Relaxed structures from a DFT study of an adlayer of CH3C on Si-terminated PtSi(011) (axes b < a < c)

They can include metastable forms and reference structures, such as a clean host or a free molecule. Learned potentials proposed many of the starting structures, and made any amorphous part.

A slab (C16H24Pt48Si48), relaxed in rev-vdW-DF2 with the first 48 atoms held:
136
Lattice="13.2958 0 0 -5.9615 11.8844 0 0 0 25" pbc="T T F"
Si 6.135 1.099 6
Si 12.101 1.52 6
Si 1.321 4.07 6
Si 7.286 4.491 6
Si -3.494 7.041 6
Si 2.472 7.462 6
Si 4.988 10.012 6
Si -2.342 10.433 6
Pt 3.877 0.831 6.859
Pt 8.06 2.352 6.859
Pt -0.938 3.802 6.859
Pt 3.245 5.323 6.859
Pt 7.544 6.773 6.859
Pt -1.569 8.294 6.859
Pt 2.729 9.744 6.859
Pt 6.912 11.265 6.859
Pt 10.164 0.376 7.21
Pt 1.167 1.826 7.21
Pt 5.35 3.347 7.21
Pt 9.648 4.797 7.21
Pt 0.535 6.318 7.21
Pt 4.834 7.768 7.21
Pt -4.279 9.289 7.21
Pt 0.019 10.739 7.21
Si 7.906 0.108 8.069
Si 10.422 2.658 8.069
Si 3.091 3.079 8.069
Si 5.607 5.629 8.069
Si -1.723 6.051 8.069
Si 0.793 8.601 8.069
Si 6.758 9.022 8.069
Si -4.021 11.572 8.069
Si 4.608 0.151 9.099
Si 7.124 2.701 9.099
Si -0.206 3.122 9.099
Si 2.31 5.672 9.099
Si 8.275 6.093 9.099
Si -2.505 8.643 9.099
Si 3.461 9.065 9.099
Si 5.977 11.615 9.099
Pt 0.567 0.984 9.958
Pt 4.866 2.433 9.958
Pt 9.049 3.955 9.958
Pt 0.051 5.405 9.958
Pt 4.234 6.926 9.958
Pt 8.533 8.376 9.958
Pt -0.58 9.897 9.958
Pt 3.719 11.347 9.958
Pt 11.157 1.955 10.248
Pt -2.671 6.416 10.204
Pt 1.589 7.931 10.205
Pt 6.951 0.43 10.344
Pt 2.122 3.421 10.331
Pt 6.368 4.918 10.258
Pt 5.787 9.354 10.323
Pt -3.244 10.869 10.268
Si 4.116 4.656 11.033
Si -0.68 7.616 10.979
Si 7.798 10.602 10.994
Si 8.894 1.705 11.101
Si -1.899 4.233 11.141
Si 2.883 1.265 11.194
Si 6.512 7.194 11.203
Si 1.705 10.169 11.208
Si 9.062 7.553 12.23
Si 4.222 10.444 12.245
Si -0.42 1.203 12.269
Si 5.513 1.523 12.297
Si 3.219 7.169 12.307
Si -1.505 10.108 12.338
Si 8.071 4.169 12.362
Si 0.532 4.575 12.427
Pt 0.893 6.9 12.72
Pt 10.561 0.893 12.834
Pt 9.978 5.411 12.77
Pt 5.792 3.924 12.878
Pt -1.88 7.799 12.923
Pt -3.808 9.897 12.896
Pt 2.915 4.834 13.048
Pt 6.607 10.734 12.992
Pt 1.479 2.387 13.098
Pt 5.106 8.341 13.106
Pt 7.823 1.902 13.219
Pt -1.32 3.408 13.308
Pt 0.272 11.261 13.336
Pt 3.553 0.54 13.436
Pt 7.191 6.455 13.43
Pt 2.293 9.424 13.423
Si 3.847 2.82 14.074
Si 7.516 8.745 14.07
Si 2.673 11.727 14.176
Si 4.69 5.359 14.503
Si -4.948 11.308 14.472
Si -0.212 7.844 14.564
C 1.797 1.04 14.732
Si 9.804 2.389 14.677
Si -1.982 5.274 14.729
C 5.485 6.974 14.743
C 0.639 9.5 14.815
C 9.995 0.586 15.181
C 5.024 3.682 15.207
C -4.613 9.643 15.192
C 10.86 3.669 15.54
C -1.089 6.634 15.64
H 5.03 10.673 15.862
H 11.948 0.271 16.093
C 1.88 1.609 16.135
H 6.259 2.128 16.062
C 5.56 7.557 16.143
H -3.373 8.115 16.061
C 4.962 11.745 16.109
H 2.567 2.468 16.229
H 6.246 8.419 16.233
C 0.788 10.025 16.23
C 5.948 3.167 16.264
C -3.7 9.146 16.263
H 1.472 10.887 16.321
H 6.856 3.787 16.353
H -2.802 9.779 16.363
H 0.888 1.966 16.462
H 4.563 7.913 16.46
H -0.189 10.347 16.636
H 2.216 0.841 16.856
C 11.52 3.276 16.854
H 5.897 6.801 16.875
H 1.175 9.234 16.901
H 11.698 2.197 16.955
H -0.807 3.786 16.985
C -1.312 6.792 17.132
H 4.59 11.827 17.147
H 5.436 3.178 17.243
H -4.222 9.148 17.237
H -2.285 6.399 17.47
H -1.246 7.84 17.463
H 10.877 3.578 17.701
H -0.54 6.231 17.692

A slab (C16H24Pt48Si48), relaxed in rev-vdW-DF2 with the first 48 atoms held:
136
Lattice="13.2958 0 0 -5.9615 11.8844 0 0 0 25" pbc="T T F"
Si 6.135 1.099 6
Si 12.101 1.52 6
Si 1.321 4.07 6
Si 7.286 4.491 6
Si -3.494 7.041 6
Si 2.472 7.462 6
Si 4.988 10.012 6
Si -2.342 10.433 6
Pt 3.877 0.831 6.859
Pt 8.06 2.352 6.859
Pt -0.938 3.802 6.859
Pt 3.245 5.323 6.859
Pt 7.544 6.773 6.859
Pt -1.569 8.294 6.859
Pt 2.729 9.744 6.859
Pt 6.912 11.265 6.859
Pt 10.164 0.376 7.21
Pt 1.167 1.826 7.21
Pt 5.35 3.347 7.21
Pt 9.648 4.797 7.21
Pt 0.535 6.318 7.21
Pt 4.834 7.768 7.21
Pt -4.279 9.289 7.21
Pt 0.019 10.739 7.21
Si 7.906 0.108 8.069
Si 10.422 2.658 8.069
Si 3.091 3.079 8.069
Si 5.607 5.629 8.069
Si -1.723 6.051 8.069
Si 0.793 8.601 8.069
Si 6.758 9.022 8.069
Si -4.021 11.572 8.069
Si 4.608 0.151 9.099
Si 7.124 2.701 9.099
Si -0.206 3.122 9.099
Si 2.31 5.672 9.099
Si 8.275 6.093 9.099
Si -2.505 8.643 9.099
Si 3.461 9.065 9.099
Si 5.977 11.615 9.099
Pt 0.567 0.984 9.958
Pt 4.866 2.433 9.958
Pt 9.049 3.955 9.958
Pt 0.051 5.405 9.958
Pt 4.234 6.926 9.958
Pt 8.533 8.376 9.958
Pt -0.58 9.897 9.958
Pt 3.719 11.347 9.958
Pt 11.206 1.979 10.207
Pt 2.139 3.397 10.213
Pt 5.788 9.392 10.192
Pt -3.264 10.917 10.217
Pt 6.95 0.428 10.334
Pt 6.358 4.965 10.251
Pt -2.694 6.406 10.298
Pt 1.573 7.902 10.309
Si 4.041 4.684 11.035
Si 8.95 1.678 11.082
Si -1.929 4.25 11.097
Si 6.561 7.239 11.109
Si -0.679 7.603 11.063
Si 7.702 10.637 11.077
Si 2.894 1.246 11.23
Si 1.719 10.174 11.291
Si 5.325 1.391 12.298
Si 7.947 4.006 12.261
Si 0.687 4.603 12.262
Si -1.621 9.978 12.268
Si 4.307 10.597 12.287
Si -0.295 1.114 12.431
Si 3.163 7.262 12.409
Si 8.99 7.395 12.405
Pt -3.949 9.697 12.602
Pt 5.121 8.423 12.732
Pt 10.596 0.997 12.824
Pt 5.563 3.778 12.754
Pt 1.581 2.482 12.921
Pt 7.621 1.722 13.026
Pt 9.884 5.146 12.972
Pt 0.925 6.871 12.975
Pt -1.955 7.597 13.024
Pt 3.023 4.97 13.146
Pt 0.229 11.134 13.109
Pt -1.16 3.373 13.151
Pt 7.098 6.253 13.197
Pt 6.719 10.787 13.214
Pt 2.427 9.555 13.541
Pt 3.351 0.389 13.557
Si 3.725 2.727 14.123
Si 8.921 0.198 14.359
Si 10.023 3.109 14.434
Si -1.433 5.448 14.548
Si -0.318 8.174 14.569
Si 4.937 5.129 14.7
Si 6.272 7.95 14.703
C 0.604 9.776 14.71
Si -4.75 10.254 14.692
C 8.629 1.953 15.065
C 0.101 6.441 15.098
C -3.654 11.638 15.181
C 6.989 9.532 15.368
C -1.921 3.884 15.467
C 4.086 3.769 15.599
C 5.875 6.428 15.612
H 1.491 4.968 15.868
H 7.287 3.372 15.989
C 1.103 5.967 16.12
C 0.658 10.385 16.1
H 1.272 11.301 16.135
C 7.735 2.388 16.201
H 1.968 6.648 16.192
H 6.903 1.681 16.36
H 5.173 10.179 16.399
C 2.335 0.436 16.512
H 1.645 1.304 16.481
H -0.356 10.645 16.453
C 6.264 10.146 16.561
H 11.855 2.175 16.721
C -1.271 3.264 16.678
H -0.183 3.435 16.714
H 3.33 0.831 16.769
H 1.096 9.679 16.83
H 6.593 11.179 16.755
C 3.7 3.705 17.044
C 6.485 6.112 16.967
H 8.3 2.476 17.147
H 0.632 5.904 17.118
H 7.489 6.553 17.084
H 2.695 3.282 17.205
H 6.572 5.032 17.164
H -3.971 11.67 17.334
H 3.729 4.697 17.521
H 6.438 9.556 17.48
H 4.407 3.061 17.601
H -1.699 3.698 17.601
H 5.849 6.532 17.768

A slab (C20H30Pt48Si48), relaxed in rev-vdW-DF2 with the first 48 atoms held:
146
Lattice="13.2958 0 0 -5.9615 11.8844 0 0 0 25" pbc="T T F"
Si 6.135 1.099 6
Si 12.101 1.52 6
Si 1.321 4.07 6
Si 7.286 4.491 6
Si -3.494 7.041 6
Si 2.472 7.462 6
Si 4.988 10.012 6
Si -2.342 10.433 6
Pt 3.877 0.831 6.859
Pt 8.06 2.352 6.859
Pt -0.938 3.802 6.859
Pt 3.245 5.323 6.859
Pt 7.544 6.773 6.859
Pt -1.569 8.294 6.859
Pt 2.729 9.744 6.859
Pt 6.912 11.265 6.859
Pt 10.164 0.376 7.21
Pt 1.167 1.826 7.21
Pt 5.35 3.347 7.21
Pt 9.648 4.797 7.21
Pt 0.535 6.318 7.21
Pt 4.834 7.768 7.21
Pt -4.279 9.289 7.21
Pt 0.019 10.739 7.21
Si 7.906 0.108 8.069
Si 10.422 2.658 8.069
Si 3.091 3.079 8.069
Si 5.607 5.629 8.069
Si -1.723 6.051 8.069
Si 0.793 8.601 8.069
Si 6.758 9.022 8.069
Si -4.021 11.572 8.069
Si 4.608 0.151 9.099
Si 7.124 2.701 9.099
Si -0.206 3.122 9.099
Si 2.31 5.672 9.099
Si 8.275 6.093 9.099
Si -2.505 8.643 9.099
Si 3.461 9.065 9.099
Si 5.977 11.615 9.099
Pt 0.567 0.984 9.958
Pt 4.866 2.433 9.958
Pt 9.049 3.955 9.958
Pt 0.051 5.405 9.958
Pt 4.234 6.926 9.958
Pt 8.533 8.376 9.958
Pt -0.58 9.897 9.958
Pt 3.719 11.347 9.958
Pt 6.974 0.431 10.227
Pt 11.18 1.972 10.198
Pt 2.114 3.473 10.204
Pt -2.666 6.386 10.199
Pt 1.559 7.907 10.241
Pt 6.304 4.917 10.314
Pt 5.846 9.434 10.276
Pt -3.275 10.874 10.307
Si -0.721 7.582 11.012
Si 2.789 1.339 11.062
Si 8.898 1.707 11.055
Si 6.55 7.225 11.079
Si -1.739 4.196 11.172
Si 1.75 10.147 11.209
Si 7.741 10.755 11.22
Si 4.016 4.602 11.296
Si 5.412 1.556 12.237
Si 3.154 6.935 12.198
Si 9.116 7.464 12.204
Si 7.973 4.177 12.318
Si -1.508 9.997 12.334
Si 4.156 10.45 12.267
Pt 0.891 6.563 12.6
Pt 10.021 5.315 12.721
Pt 4.995 8.251 12.772
Pt 10.456 0.884 12.861
Pt 1.539 2.466 12.94
Pt -3.943 9.725 12.858
Pt 0.406 11.35 12.883
Pt 3.506 0.262 13.013
Pt 5.614 3.793 12.983
Pt 7.78 1.962 13.149
Pt -1.796 7.776 13.057
Pt 7.202 6.356 13.189
Pt 6.43 10.578 13.192
Si -0.365 1.09 13.381
Pt -1.352 3.274 13.359
Pt 2.241 9.299 13.53
Si 0.571 4.575 13.769
Pt 3.297 4.843 13.932
Si 2.562 11.649 14.072
Si 5.032 6.471 14.346
Si 7.049 8.587 14.49
Si 3.144 1.939 14.588
Si -0.034 7.358 14.602
Si 9.651 2.244 14.713
C 4.477 3.284 14.72
Si -2.207 5.009 14.806
C 7.259 11.855 14.805
Si -4.345 11.111 14.857
C 1.232 8.604 15.125
C -4.572 9.266 15.063
C 1.743 4.473 15.152
C 3.045 0.274 15.422
C 8.719 0.868 15.536
C 6.323 7.146 15.483
C -1.128 6.293 15.627
C 10.498 3.542 15.726
H 9.538 7.341 15.682
H 11.375 0.195 15.941
C -3.688 8.413 15.934
H -2.626 8.691 15.87
C 5.275 3.425 15.995
H 5.972 4.274 15.963
H -1.53 10.589 16.025
H 5.88 2.514 16.147
C 6.484 11.869 16.107
H 5.103 0.331 16.161
C -1.784 11.631 16.284
C 1.464 9.068 16.529
C 1.669 4.097 16.584
H 2.322 9.749 16.626
H 6.555 10.904 16.643
H 12.842 0.769 16.78
H 0.882 3.344 16.77
H 7.656 5.984 16.764
C 6.795 6.671 16.838
C 8.146 0.821 16.921
H 4.629 3.538 16.886
H 0.571 9.572 16.949
H 7.196 0.267 16.976
H 2.613 3.749 17.029
H -3.997 8.525 16.991
H 1.373 5.006 17.144
C -1.334 6.566 17.106
C 10.869 3.209 17.159
H 1.651 8.196 17.186
H 7.978 1.829 17.335
H 10.841 2.13 17.37
H -1.422 3.574 17.427
H 6 6.142 17.385
H -2.371 6.398 17.44
H -1.056 7.591 17.397
H -2.061 11.648 17.355
H 7.117 7.52 17.464
H 8.851 0.312 17.607
H -0.705 5.884 17.71
H 10.159 3.689 17.859

A slab (C20H30Pt48Si48), relaxed in rev-vdW-DF2 with the first 48 atoms held:
146
Lattice="13.2958 0 0 -5.9615 11.8844 0 0 0 25" pbc="T T F"
Si 6.135 1.099 6
Si 12.101 1.52 6
Si 1.321 4.07 6
Si 7.286 4.491 6
Si -3.494 7.041 6
Si 2.472 7.462 6
Si 4.988 10.012 6
Si -2.342 10.433 6
Pt 3.877 0.831 6.859
Pt 8.06 2.352 6.859
Pt -0.938 3.802 6.859
Pt 3.245 5.323 6.859
Pt 7.544 6.773 6.859
Pt -1.569 8.294 6.859
Pt 2.729 9.744 6.859
Pt 6.912 11.265 6.859
Pt 10.164 0.376 7.21
Pt 1.167 1.826 7.21
Pt 5.35 3.347 7.21
Pt 9.648 4.797 7.21
Pt 0.535 6.318 7.21
Pt 4.834 7.768 7.21
Pt -4.279 9.289 7.21
Pt 0.019 10.739 7.21
Si 7.906 0.108 8.069
Si 10.422 2.658 8.069
Si 3.091 3.079 8.069
Si 5.607 5.629 8.069
Si -1.723 6.051 8.069
Si 0.793 8.601 8.069
Si 6.758 9.022 8.069
Si -4.021 11.572 8.069
Si 4.608 0.151 9.099
Si 7.124 2.701 9.099
Si -0.206 3.122 9.099
Si 2.31 5.672 9.099
Si 8.275 6.093 9.099
Si -2.505 8.643 9.099
Si 3.461 9.065 9.099
Si 5.977 11.615 9.099
Pt 0.567 0.984 9.958
Pt 4.866 2.433 9.958
Pt 9.049 3.955 9.958
Pt 0.051 5.405 9.958
Pt 4.234 6.926 9.958
Pt 8.533 8.376 9.958
Pt -0.58 9.897 9.958
Pt 3.719 11.347 9.958
Pt 6.974 0.432 10.224
Pt 11.175 1.97 10.199
Pt 2.116 3.477 10.201
Pt -2.66 6.388 10.192
Pt 1.564 7.903 10.241
Pt 6.307 4.926 10.343
Pt 5.808 9.42 10.316
Pt -3.266 10.868 10.306
Si 2.8 1.339 11.04
Si -0.713 7.578 11.02
Si 8.893 1.702 11.056
Si 6.538 7.239 11.074
Si -1.735 4.19 11.167
Si 1.73 10.149 11.206
Si 7.761 10.736 11.175
Si 4.026 4.589 11.304
Si 3.18 6.931 12.24
Si 9.128 7.469 12.193
Si 5.391 1.594 12.252
Si 7.999 4.135 12.296
Si -1.519 10.008 12.331
Si 4.122 10.454 12.275
Pt 0.899 6.572 12.614
Pt 10.025 5.312 12.705
Pt 10.446 0.881 12.858
Pt 1.509 2.452 12.898
Pt 4.98 8.302 12.866
Pt -3.954 9.734 12.866
Pt 0.37 11.38 12.882
Pt 3.485 0.276 13.004
Pt 5.625 3.81 13.049
Pt 7.223 6.321 13.134
Pt -1.811 7.785 13.054
Pt 6.447 10.619 13.115
Pt 7.772 1.955 13.16
Si -0.378 1.103 13.401
Pt -1.363 3.277 13.362
Pt 2.162 9.322 13.531
Si 0.572 4.562 13.764
Pt 3.251 4.854 13.899
Si 2.536 11.648 14.078
Si 5.157 6.31 14.342
Si 7.043 8.541 14.372
Si 3.086 1.944 14.579
Si -0.058 7.359 14.607
Si 9.653 2.242 14.708
C 4.424 3.285 14.735
Si -2.228 5.018 14.799
C 7.222 11.855 14.811
Si -4.396 11.092 14.857
C 1.123 8.672 15.13
C -4.637 9.244 15.059
C 1.733 4.535 15.166
C 5.457 7.912 15.225
C 2.993 0.269 15.403
C 8.705 0.88 15.534
C -1.168 6.309 15.626
C 10.505 3.537 15.713
H 9.455 7.307 15.662
H 11.329 0.15 15.944
C 5.168 3.412 16.047
C -3.803 8.369 15.958
H -2.744 8.664 15.986
H -1.598 10.579 15.998
H 5.061 0.313 16.115
H 5.894 2.584 16.126
H 5.74 4.351 16.131
C 6.443 11.846 16.108
H 4.543 9.647 16.15
C 4.644 8.56 16.303
C -1.832 11.626 16.256
H 3.634 8.128 16.362
C 1.199 9.258 16.508
C 1.671 4.237 16.614
H 2.028 9.969 16.634
H 6.542 10.889 16.65
H 12.782 0.758 16.777
H 0.971 3.411 16.835
H 0.261 9.776 16.78
C 8.116 0.881 16.914
H 4.497 3.334 16.921
H 7.135 0.384 16.968
H -4.199 8.436 16.99
C 10.901 3.203 17.139
H 2.641 4.03 17.09
H 1.256 5.135 17.113
C -1.391 6.581 17.103
H 8.002 1.904 17.311
H 5.141 8.411 17.28
H 1.327 8.457 17.261
H -2.094 11.652 17.33
H 10.843 2.127 17.361
H -1.371 3.537 17.377
H -2.436 6.433 17.419
H -1.096 7.599 17.404
H 8.784 0.343 17.615
H -0.788 5.882 17.714
H 10.226 3.713 17.851

A slab (C20H30Pt48Si48), relaxed in rev-vdW-DF2 with the first 48 atoms held:
146
Lattice="13.2958 0 0 -5.9615 11.8844 0 0 0 25" pbc="T T F"
Si 6.135 1.099 6
Si 12.101 1.52 6
Si 1.321 4.07 6
Si 7.286 4.491 6
Si -3.494 7.041 6
Si 2.472 7.462 6
Si 4.988 10.012 6
Si -2.342 10.433 6
Pt 3.877 0.831 6.859
Pt 8.06 2.352 6.859
Pt -0.938 3.802 6.859
Pt 3.245 5.323 6.859
Pt 7.544 6.773 6.859
Pt -1.569 8.294 6.859
Pt 2.729 9.744 6.859
Pt 6.912 11.265 6.859
Pt 10.164 0.376 7.21
Pt 1.167 1.826 7.21
Pt 5.35 3.347 7.21
Pt 9.648 4.797 7.21
Pt 0.535 6.318 7.21
Pt 4.834 7.768 7.21
Pt -4.279 9.289 7.21
Pt 0.019 10.739 7.21
Si 7.906 0.108 8.069
Si 10.422 2.658 8.069
Si 3.091 3.079 8.069
Si 5.607 5.629 8.069
Si -1.723 6.051 8.069
Si 0.793 8.601 8.069
Si 6.758 9.022 8.069
Si -4.021 11.572 8.069
Si 4.608 0.151 9.099
Si 7.124 2.701 9.099
Si -0.206 3.122 9.099
Si 2.31 5.672 9.099
Si 8.275 6.093 9.099
Si -2.505 8.643 9.099
Si 3.461 9.065 9.099
Si 5.977 11.615 9.099
Pt 0.567 0.984 9.958
Pt 4.866 2.433 9.958
Pt 9.049 3.955 9.958
Pt 0.051 5.405 9.958
Pt 4.234 6.926 9.958
Pt 8.533 8.376 9.958
Pt -0.58 9.897 9.958
Pt 3.719 11.347 9.958
Pt 11.173 1.965 10.227
Pt 2.142 3.486 10.169
Pt -2.615 6.443 10.202
Pt 5.783 9.401 10.222
Pt 6.963 0.408 10.329
Pt 1.564 7.891 10.324
Pt -3.287 10.885 10.296
Pt 6.3 4.925 10.351
Si 2.904 1.317 11.087
Si 8.892 1.707 11.082
Si 6.511 7.278 11.052
Si 7.714 10.639 11.126
Si -1.778 4.239 11.17
Si 4.045 4.58 11.29
Si -0.581 7.419 11.311
Si 1.76 10.136 11.253
Si 3.433 7.171 12.171
Si -1.611 9.96 12.232
Si 4.363 10.676 12.211
Si 5.504 1.366 12.308
Si 7.889 4.094 12.296
Si 8.841 7.457 12.251
Si -0.398 1.349 12.353
Pt 9.869 5.315 12.622
Pt 1.525 2.672 12.756
Pt 10.533 1.041 12.912
Pt 5.206 8.609 12.898
Pt -4.157 9.745 12.931
Pt 5.575 3.635 12.99
Pt 1.28 6.713 12.975
Pt -2.155 7.819 13.001
Pt 3.548 0.202 13.068
Pt 6.945 6.2 13.087
Pt 0.43 11.024 13.06
Pt 7.805 1.884 13.206
Pt 6.715 11.066 13.251
Pt -1.349 3.461 13.401
Pt 3.441 5.071 13.7
Pt 2.562 9.397 13.731
Si 0.652 4.557 13.806
Si -0.236 7.872 14.291
Si 2.819 11.797 14.274
Si 3.022 2.087 14.425
Si 7.31 8.877 14.528
Si 4.947 6.847 14.617
C 0.637 9.518 14.615
Si 9.766 2.522 14.72
C 4.314 3.404 14.691
Si -2.246 5.335 14.668
Si -4.639 11.331 14.728
C 1.747 5.563 14.829
C 4.057 8.511 14.875
C 6.795 7.115 15.095
C -1.497 6.926 15.284
C 2.566 0.624 15.418
C 8.83 1.188 15.617
C 10.473 3.931 15.705
C 7.787 10.134 15.797
H 4.739 10.349 15.866
C 4.961 3.564 16.046
H 8.683 6.519 15.977
C 0.546 10.04 16.032
H 5.593 4.462 16.102
C 4.445 9.31 16.099
H 7.404 5.329 16.21
C 1.796 6.138 16.205
C 7.603 6.411 16.165
H 2.387 7.069 16.244
H 1.122 10.963 16.184
H 5.596 2.69 16.28
H -2.725 8.444 16.303
H -0.501 10.25 16.307
C -2.107 7.559 16.538
H 0.786 6.333 16.604
C 3.303 0.197 16.676
H 4.345 0.554 16.69
H 5.264 8.841 16.669
H 4.201 3.64 16.846
H 0.93 9.292 16.753
H 3.569 9.365 16.773
H -2.635 10.986 16.805
H 2.284 5.41 16.878
H 7.163 0.921 17.004
C 8.197 1.302 16.974
H -2.751 6.859 17.094
C 10.818 3.739 17.166
H 7.398 6.838 17.166
H -1.317 7.889 17.235
H 8.173 2.345 17.327
C 7.486 10.231 17.265
H 10.925 2.678 17.445
H -1.543 4.254 17.442
H 6.6 10.862 17.461
H 2.801 0.614 17.568
H 8.772 0.719 17.719
H 7.279 9.247 17.716
H 10.018 4.16 17.805
H -4.975 10.688 17.822

A slab (C20H30Pt48Si48), relaxed in rev-vdW-DF2 with the first 48 atoms held:
146
Lattice="13.2958 0 0 -5.9615 11.8844 0 0 0 25" pbc="T T F"
Si 6.135 1.099 6
Si 12.101 1.52 6
Si 1.321 4.07 6
Si 7.286 4.491 6
Si -3.494 7.041 6
Si 2.472 7.462 6
Si 4.988 10.012 6
Si -2.342 10.433 6
Pt 3.877 0.831 6.859
Pt 8.06 2.352 6.859
Pt -0.938 3.802 6.859
Pt 3.245 5.323 6.859
Pt 7.544 6.773 6.859
Pt -1.569 8.294 6.859
Pt 2.729 9.744 6.859
Pt 6.912 11.265 6.859
Pt 10.164 0.376 7.21
Pt 1.167 1.826 7.21
Pt 5.35 3.347 7.21
Pt 9.648 4.797 7.21
Pt 0.535 6.318 7.21
Pt 4.834 7.768 7.21
Pt -4.279 9.289 7.21
Pt 0.019 10.739 7.21
Si 7.906 0.108 8.069
Si 10.422 2.658 8.069
Si 3.091 3.079 8.069
Si 5.607 5.629 8.069
Si -1.723 6.051 8.069
Si 0.793 8.601 8.069
Si 6.758 9.022 8.069
Si -4.021 11.572 8.069
Si 4.608 0.151 9.099
Si 7.124 2.701 9.099
Si -0.206 3.122 9.099
Si 2.31 5.672 9.099
Si 8.275 6.093 9.099
Si -2.505 8.643 9.099
Si 3.461 9.065 9.099
Si 5.977 11.615 9.099
Pt 0.567 0.984 9.958
Pt 4.866 2.433 9.958
Pt 9.049 3.955 9.958
Pt 0.051 5.405 9.958
Pt 4.234 6.926 9.958
Pt 8.533 8.376 9.958
Pt -0.58 9.897 9.958
Pt 3.719 11.347 9.958
Pt 11.175 1.971 10.233
Pt 2.126 3.462 10.248
Pt -2.619 6.446 10.203
Pt 5.784 9.396 10.213
Pt 6.964 0.404 10.313
Pt 1.565 7.896 10.317
Pt -3.27 10.899 10.309
Pt 6.299 4.935 10.351
Si 2.889 1.335 11.093
Si 8.886 1.708 11.081
Si 6.515 7.277 11.068
Si 7.726 10.623 11.114
Si -1.798 4.258 11.15
Si 4.029 4.594 11.297
Si -0.579 7.426 11.303
Si 1.771 10.135 11.256
Si 3.447 7.14 12.179
Si -1.604 9.942 12.222
Si 4.337 10.688 12.222
Si -0.403 1.356 12.297
Si 5.521 1.385 12.276
Si 7.892 4.127 12.297
Si 8.843 7.516 12.261
Pt 9.853 5.353 12.633
Pt 10.525 1.06 12.916
Pt 1.572 2.586 12.932
Pt 5.173 8.61 12.87
Pt -4.134 9.773 12.947
Pt 5.598 3.666 12.957
Pt 1.295 6.75 12.975
Pt -2.14 7.817 13.007
Pt 0.412 11.035 13.029
Pt 3.545 0.186 13.054
Pt 6.96 6.267 13.143
Pt 7.807 1.901 13.201
Pt 6.683 11.049 13.201
Pt -1.361 3.478 13.352
Si 0.644 4.593 13.691
Pt 3.441 5.048 13.727
Pt 2.539 9.423 13.775
Si -0.226 7.895 14.303
Si 2.813 11.817 14.287
Si 3.282 1.969 14.535
Si 7.409 9.073 14.549
Si -4.589 11.689 14.541
C 0.6 9.564 14.617
Si 9.757 2.536 14.731
C 4.414 3.448 14.704
Si -2.225 5.338 14.663
Si 4.995 6.914 14.654
C 1.721 5.537 14.804
C 4.065 8.565 14.882
C 6.849 7.307 15.105
C 1.589 1.596 15.152
C -1.466 6.921 15.292
C 8.864 1.188 15.646
C 10.478 3.945 15.703
C 7.799 10.502 15.668
H 4.742 10.425 15.828
H 8.755 6.641 15.904
H -0.338 2.059 16.03
C 5.107 3.654 16.032
H 5.748 4.548 16.023
C 0.437 10.144 16.004
C 4.469 9.387 16.087
H 0.997 11.079 16.14
C 0.737 2.211 16.231
C 1.762 6.087 16.192
C 7.687 6.634 16.173
H 2.344 7.024 16.245
H -0.627 10.362 16.21
H 5.743 2.785 16.281
H 0.906 3.295 16.333
H 7.413 5.579 16.331
H -2.563 8.498 16.37
H 0.75 6.264 16.595
C -2.05 7.54 16.564
H 5.308 8.941 16.645
H 0.784 9.432 16.778
H 3.607 9.443 16.778
H 4.374 3.775 16.851
H 2.264 5.356 16.852
C 8.277 1.27 17.025
H 7.228 0.934 17.071
H -2.774 6.881 17.067
H 7.587 7.159 17.144
C 7.407 10.75 17.101
H 0.96 1.749 17.208
C 10.814 3.77 17.168
H 6.567 11.463 17.188
H -1.247 7.746 17.295
H 8.308 2.296 17.424
H -1.544 4.281 17.441
H 10.911 2.712 17.464
H 7.102 9.828 17.622
H 8.844 0.628 17.726
H -5.049 11.187 17.667
H 10.016 4.206 17.799
